Relaxed structures: Fm-3m Li2O(111) on Fm-3m NaH(100)

6 cells of Li2O(111) on 5 of NaH(100), with [10-1] along [011]; the film is strained by +4.3% and +0.3% in the plane and −0.9% along its normal. The learned potential PET-MAD placed the film on the substrate, for up to three pairs of terminations. DFT then relaxed up to 6 Å on each side of the interface, with the rest of the substrate held and the rest of the film rigid, and the same atoms of each slab alone.

The interface (40 H, 84 Li, 40 Na and 42 O atoms), relaxed in r2SCAN+rVV10:
206
Lattice="3.3651 0 0 0 16.8256 0 0 0 50.4" pbc="T T F"
H 3.363 0.004 7.434
H 3.363 3.369 7.434
H 3.363 6.734 7.434
H 3.363 10.099 7.434
H 3.363 13.464 7.434
Na 1.685 1.683 7.455
Na 1.685 5.048 7.455
Na 1.685 8.413 7.455
Na 1.685 11.778 7.455
Na 1.685 15.143 7.455
Na 0.01 0.007 9.824
H 1.685 1.69 9.83
Na 0.01 3.372 9.824
H 1.685 5.055 9.83
Na 0.01 6.737 9.824
H 1.685 8.42 9.83
Na 0.01 10.102 9.824
H 1.685 11.785 9.83
Na 0.01 13.467 9.824
H 1.685 15.15 9.83
H 0 0 12.198
Na 1.683 1.683 12.198
H 0 3.365 12.198
Na 1.683 5.048 12.198
H 0 6.73 12.198
Na 1.683 8.413 12.198
H 0 10.095 12.198
Na 1.683 11.778 12.198
H 0 13.46 12.198
Na 1.683 15.143 12.198
Na 0 0 14.578
H 1.683 1.683 14.578
Na 0 3.365 14.578
H 1.683 5.048 14.578
Na 0 6.73 14.578
H 1.683 8.413 14.578
Na 0 10.095 14.578
H 1.683 11.778 14.578
Na 0 13.46 14.578
H 1.683 15.143 14.578
H 0 0 16.957
Na 1.683 1.683 16.957
H 0 3.365 16.957
Na 1.683 5.048 16.957
H 0 6.73 16.957
Na 1.683 8.413 16.957
H 0 10.095 16.957
Na 1.683 11.778 16.957
H 0 13.46 16.957
Na 1.683 15.143 16.957
Na 0 0 19.337
H 1.683 1.683 19.337
Na 0 3.365 19.337
H 1.683 5.048 19.337
Na 0 6.73 19.337
H 1.683 8.413 19.337
Na 0 10.095 19.337
H 1.683 11.778 19.337
Na 0 13.46 19.337
H 1.683 15.143 19.337
Na 1.674 1.662 21.682
H 3.359 3.331 21.672
Na 1.678 4.995 21.7
H 0.001 6.711 21.684
Na 1.683 8.402 21.713
H 0.002 10.124 21.73
Na 1.683 11.826 21.705
H 0 13.488 21.692
Na 1.664 15.173 21.685
H 3.343 16.823 21.672
H 1.777 1.646 24.02
H 1.526 4.927 24.04
Na 0.075 6.654 24.011
H 1.544 15.243 24.031
Na 0.044 3.222 24.061
H 1.781 8.347 24.054
Na 3.161 10.164 24.071
H 1.747 11.937 24.08
Na 0.143 13.571 24.076
Na 3.207 16.81 24.075
Li 2.289 1.659 26.074
Li 2.258 12.563 26.105
Li 0.976 15.517 26.075
Li 0.92 4.58 26.153
Li 2.365 7.303 26.338
Li 0.863 9.913 26.43
O 0.721 2.63 26.716
O 0.752 13.667 26.72
O 2.514 16.558 26.686
O 2.507 5.446 26.859
O 2.497 10.845 26.869
O 0.741 8.145 26.973
Li 0.712 0.686 27.357
Li 2.51 3.549 27.412
Li 2.542 14.623 27.364
Li 0.678 11.886 27.504
Li 0.742 6.317 27.553
Li 2.498 9.051 27.613
Li 0.783 2.568 28.707
Li 0.803 13.777 28.74
Li 2.446 16.564 28.68
Li 2.454 5.361 28.804
Li 2.43 10.957 28.822
Li 0.782 8.148 28.884
O 0.774 0.687 29.359
O 2.458 3.494 29.4
O 0.767 11.91 29.426
O 2.467 14.703 29.368
O 0.777 6.294 29.474
O 2.452 9.106 29.491
Li 2.46 1.626 30.032
Li 0.771 15.666 30.037
Li 0.774 4.417 30.075
Li 2.459 7.217 30.114
Li 0.764 10.047 30.108
Li 2.466 12.861 30.068
Li 0.774 0.705 31.38
Li 2.457 3.509 31.38
Li 0.774 6.314 31.38
Li 2.457 9.118 31.38
Li 0.774 11.922 31.38
Li 2.457 14.726 31.38
O 2.457 1.64 32.033
O 0.774 4.444 32.033
O 2.457 7.248 32.033
O 0.774 10.053 32.033
O 2.457 12.857 32.033
O 0.774 15.661 32.033
Li 0.774 2.575 32.686
Li 2.457 5.379 32.686
Li 0.774 8.183 32.686
Li 2.457 10.988 32.686
Li 0.774 13.792 32.686
Li 2.457 16.596 32.686
Li 2.457 1.64 33.991
Li 0.774 4.444 33.991
Li 2.457 7.248 33.991
Li 0.774 10.053 33.991
Li 2.457 12.857 33.991
Li 0.774 15.661 33.991
O 0.774 2.575 34.644
O 2.457 5.379 34.644
O 0.774 8.183 34.644
O 2.457 10.988 34.644
O 0.774 13.792 34.644
O 2.457 16.596 34.644
Li 0.774 0.705 35.297
Li 2.457 3.509 35.297
Li 0.774 6.314 35.297
Li 2.457 9.118 35.297
Li 0.774 11.922 35.297
Li 2.457 14.726 35.297
Li 0.774 2.575 36.603
Li 2.457 5.379 36.603
Li 0.774 8.183 36.603
Li 2.457 10.988 36.603
Li 0.774 13.792 36.603
Li 2.457 16.596 36.603
O 0.774 0.705 37.255
O 2.457 3.509 37.255
O 0.774 6.314 37.255
O 2.457 9.118 37.255
O 0.774 11.922 37.255
O 2.457 14.726 37.255
Li 2.457 1.64 37.908
Li 0.774 4.444 37.908
Li 2.457 7.248 37.908
Li 0.774 10.053 37.908
Li 2.457 12.857 37.908
Li 0.774 15.661 37.908
Li 0.775 0.717 39.2
Li 2.458 3.521 39.2
Li 0.775 6.325 39.2
Li 2.458 9.129 39.2
Li 0.775 11.934 39.2
Li 2.458 14.738 39.2
O 2.463 1.656 39.843
O 0.78 4.46 39.843
O 2.463 7.264 39.843
O 0.78 10.069 39.843
O 2.463 12.873 39.843
O 0.78 15.677 39.843
Li 0.773 2.594 40.488
Li 2.456 5.399 40.488
Li 0.773 8.203 40.488
Li 2.456 11.007 40.488
Li 0.773 13.811 40.488
Li 2.456 16.616 40.488
Li 2.459 1.674 41.786
Li 0.776 4.479 41.786
Li 2.459 7.283 41.786
Li 0.776 10.087 41.786
Li 2.459 12.891 41.786
Li 0.776 15.695 41.786
O 0.775 2.613 42.436
O 2.458 5.417 42.436
O 0.775 8.222 42.436
O 2.458 11.026 42.436
O 0.775 13.83 42.436
O 2.458 16.634 42.436
Li 0.772 0.758 43.046
Li 2.454 3.562 43.046
Li 0.772 6.366 43.046
Li 2.454 9.171 43.046
Li 0.772 11.975 43.046
Li 2.454 14.779 43.046

The strained slab of Fm-3m Li2O(111) alone (84 Li and 42 O atoms), relaxed in r2SCAN+rVV10:
126
Lattice="3.3651 0 0 0 16.8256 0 0 0 30.24" pbc="T T F"
Li 2.453 1.583 6.717
Li 0.77 4.387 6.717
Li 2.453 7.192 6.717
Li 0.77 9.996 6.717
Li 2.453 12.8 6.717
Li 0.77 15.604 6.717
O 0.77 2.534 7.328
O 2.453 5.339 7.328
O 0.77 8.143 7.328
O 2.453 10.947 7.328
O 0.77 13.751 7.328
O 2.453 16.556 7.328
Li 0.769 0.67 7.98
Li 2.452 3.474 7.98
Li 0.769 6.279 7.98
Li 2.452 9.083 7.98
Li 0.769 11.887 7.98
Li 2.452 14.692 7.98
Li 0.769 2.551 9.276
Li 2.451 5.356 9.276
Li 0.769 8.16 9.276
Li 2.451 10.964 9.276
Li 0.769 13.768 9.276
Li 2.451 16.573 9.276
O 0.769 0.688 9.923
O 2.452 3.493 9.923
O 0.769 6.297 9.923
O 2.452 9.101 9.923
O 0.769 11.905 9.923
O 2.452 14.71 9.923
Li 2.451 1.626 10.565
Li 0.768 4.43 10.565
Li 2.451 7.234 10.565
Li 0.768 10.039 10.565
Li 2.451 12.843 10.565
Li 0.768 15.647 10.565
Li 0.768 0.704 11.857
Li 2.45 3.508 11.857
Li 0.768 6.312 11.857
Li 2.45 9.117 11.857
Li 0.768 11.921 11.857
Li 2.45 14.725 11.857
O 2.45 1.639 12.51
O 0.768 4.443 12.51
O 2.45 7.247 12.51
O 0.768 10.051 12.51
O 2.45 12.856 12.51
O 0.768 15.66 12.51
Li 0.768 2.573 13.163
Li 2.45 5.378 13.163
Li 0.768 8.182 13.163
Li 2.45 10.986 13.163
Li 0.768 13.79 13.163
Li 2.45 16.595 13.163
Li 2.45 1.639 14.469
Li 0.768 4.443 14.469
Li 2.45 7.247 14.469
Li 0.768 10.051 14.469
Li 2.45 12.856 14.469
Li 0.768 15.66 14.469
O 0.768 2.573 15.121
O 2.45 5.378 15.121
O 0.768 8.182 15.121
O 2.45 10.986 15.121
O 0.768 13.79 15.121
O 2.45 16.595 15.121
Li 0.768 0.704 15.774
Li 2.45 3.508 15.774
Li 0.768 6.312 15.774
Li 2.45 9.117 15.774
Li 0.768 11.921 15.774
Li 2.45 14.725 15.774
Li 0.768 2.573 17.08
Li 2.45 5.378 17.08
Li 0.768 8.182 17.08
Li 2.45 10.986 17.08
Li 0.768 13.79 17.08
Li 2.45 16.595 17.08
O 0.768 0.704 17.733
O 2.45 3.508 17.733
O 0.768 6.312 17.733
O 2.45 9.117 17.733
O 0.768 11.921 17.733
O 2.45 14.725 17.733
Li 2.45 1.639 18.386
Li 0.768 4.443 18.386
Li 2.45 7.247 18.386
Li 0.768 10.051 18.386
Li 2.45 12.856 18.386
Li 0.768 15.66 18.386
Li 0.769 0.715 19.678
Li 2.451 3.519 19.678
Li 0.769 6.324 19.678
Li 2.451 9.128 19.678
Li 0.769 11.932 19.678
Li 2.451 14.737 19.678
O 2.456 1.654 20.32
O 0.773 4.459 20.32
O 2.456 7.263 20.32
O 0.773 10.067 20.32
O 2.456 12.872 20.32
O 0.773 15.676 20.32
Li 0.767 2.593 20.965
Li 2.449 5.397 20.965
Li 0.767 8.201 20.965
Li 2.449 11.006 20.965
Li 0.767 13.81 20.965
Li 2.449 16.614 20.965
Li 2.452 1.673 22.263
Li 0.77 4.477 22.263
Li 2.452 7.281 22.263
Li 0.77 10.086 22.263
Li 2.452 12.89 22.263
Li 0.77 15.694 22.263
O 0.769 2.612 22.914
O 2.451 5.416 22.914
O 0.769 8.22 22.914
O 2.451 11.025 22.914
O 0.769 13.829 22.914
O 2.451 16.633 22.914
Li 0.765 0.756 23.523
Li 2.448 3.561 23.523
Li 0.765 6.365 23.523
Li 2.448 9.169 23.523
Li 0.765 11.974 23.523
Li 2.448 14.778 23.523
